Relaxed structures from a DFT study of the gas-phase ligand exchange Rh(CH2CHCH2)3 + Al(C2H5)3 → Rh(CH2CHCH2)2(C2H5) + Al(CH2CHCH2)(C2H5)2

They can include metastable forms and fragments. Learned potentials proposed many of the starting structures.

A free molecule (8 C, 15 H and 1 Rh atoms, singlet), relaxed in ωB97X-D3(BJ):
24
pbc="F F F"
Rh -0.147 0.441 -0.198
C 0.037 -1.574 -0.046
H -0.952 -2.053 0.027
H 0.531 -1.989 -0.937
C 0.862 -1.82 1.207
H 0.37 -1.417 2.107
H 1.015 -2.903 1.371
H 1.858 -1.353 1.14
C 1.717 1.596 -0.382
H 2.466 1.641 0.412
H 1.31 2.563 -0.705
C 1.691 0.501 -1.265
H 2.354 -0.35 -1.068
C 0.6 0.319 -2.167
H 0.56 -0.602 -2.755
H 0.153 1.193 -2.658
C -2.24 0.2 -0.312
H -2.707 -0.74 -0.619
H -2.563 1.079 -0.885
C -1.862 0.352 1.056
H -1.897 -0.527 1.71
C -1.13 1.478 1.476
H -0.707 1.511 2.483
H -1.319 2.453 1.01

A free molecule (1 Al, 7 C and 15 H atoms, singlet), relaxed in ωB97X-D3(BJ):
23
pbc="F F F"
Al 0.193 0.2 -0.353
C 1.768 1.264 0.127
H 2.653 0.603 0.169
H 1.965 1.939 -0.73
C 1.667 2.091 1.416
H 0.782 2.751 1.409
H 1.575 1.443 2.304
H 2.547 2.735 1.579
C 0.256 -1.175 -1.754
H 0.771 -0.709 -2.617
H 0.934 -1.986 -1.432
C -1.087 -1.756 -2.214
H -0.974 -2.505 -3.016
H -1.759 -0.969 -2.596
H -1.626 -2.253 -1.389
C -1.627 0.711 0.314
H -2.366 0.131 -0.255
H -1.943 1.744 0.487
C -1.096 0.023 1.503
H -0.786 0.661 2.341
C -0.693 -1.277 1.539
H -0.163 -1.678 2.407
H -0.989 -1.99 0.761

The reactants' complex (1 Al, 15 C, 30 H and 1 Rh atoms, singlet), relaxed in ωB97X-D3(BJ):
47
pbc="F F F"
Rh -1.833 -0.258 -0.437
C -1.342 0.438 1.603
H -0.738 -0.335 2.08
H -1.004 1.46 1.777
C -2.733 0.21 1.453
H -3.41 1.066 1.386
C -3.197 -1.069 1.09
H -4.253 -1.187 0.83
H -2.706 -1.959 1.489
C -2.603 -1.752 -1.88
H -3.328 -2.32 -1.295
H -2.949 -1.414 -2.861
C -1.224 -1.93 -1.684
H -0.532 -1.645 -2.481
C -0.695 -2.155 -0.388
H 0.39 -2.227 -0.298
H -1.241 -2.784 0.319
C -3.213 1.179 -1.352
H -4.024 1.587 -0.744
H -3.524 0.733 -2.298
C -1.92 1.735 -1.239
H -1.709 2.494 -0.478
C -0.84 1.095 -1.888
H -1.015 0.608 -2.852
H 0.163 1.499 -1.753
Al 1.097 0.109 0.229
C 1.292 2.049 0.638
H 0.586 2.706 0.1
H 1.095 2.221 1.712
C 2.732 2.491 0.324
H 2.937 3.539 0.605
H 2.963 2.394 -0.75
H 3.472 1.869 0.858
C 1.588 -1.055 1.779
H 2.452 -1.67 1.464
H 0.803 -1.793 2.029
C 1.973 -0.276 3.047
H 1.128 0.321 3.433
H 2.307 -0.93 3.872
H 2.789 0.439 2.851
C 2.007 -0.398 -1.476
H 1.434 -1.084 -2.123
H 2.131 0.52 -2.079
C 3.394 -1.008 -1.213
H 3.98 -1.162 -2.136
H 4.003 -0.367 -0.551
H 3.317 -1.987 -0.712

An intermediate (1 Al, 15 C, 30 H and 1 Rh atoms, singlet), relaxed in ωB97X-D3(BJ):
47
pbc="F F F"
Rh -0.776 -0.466 -0.571
C -1.867 0.443 1.213
H -1.49 0.677 2.223
H -2.703 1.104 0.959
C -2.102 -0.984 1.015
H -3.072 -1.347 0.67
C -1.039 -1.874 1.154
H -1.209 -2.93 0.945
H -0.198 -1.635 1.807
C -0.102 -1.958 -1.903
H -0.448 -1.725 -2.922
H 0.996 -1.917 -1.914
C -0.553 -3.327 -1.531
H -0.008 -3.806 -0.707
C -1.547 -4.018 -2.105
H -1.816 -5.023 -1.766
H -2.12 -3.608 -2.945
C -2.577 -0.475 -1.83
H -3.568 -0.509 -1.369
H -2.398 -1.24 -2.585
C -1.926 0.779 -1.886
H -2.373 1.628 -1.358
C -0.569 0.878 -2.266
H -0.167 0.263 -3.073
H -0.069 1.836 -2.114
Al 0.197 1.234 0.969
C 1.417 -0.167 -0.156
H 1.699 -0.16 -1.215
H 1.936 0.775 0.166
C 2.12 -1.309 0.577
H 3.215 -1.263 0.445
H 1.782 -2.285 0.2
H 1.925 -1.288 1.659
C 0.927 1.051 2.798
H 0.815 0.03 3.206
H 0.297 1.686 3.453
C 2.388 1.508 2.931
H 2.516 2.547 2.584
H 2.761 1.468 3.969
H 3.069 0.885 2.325
C 0.193 3.086 0.286
H -0.654 3.264 -0.401
H 0.001 3.744 1.154
C 1.505 3.524 -0.388
H 1.492 4.579 -0.712
H 2.367 3.408 0.291
H 1.732 2.917 -1.282
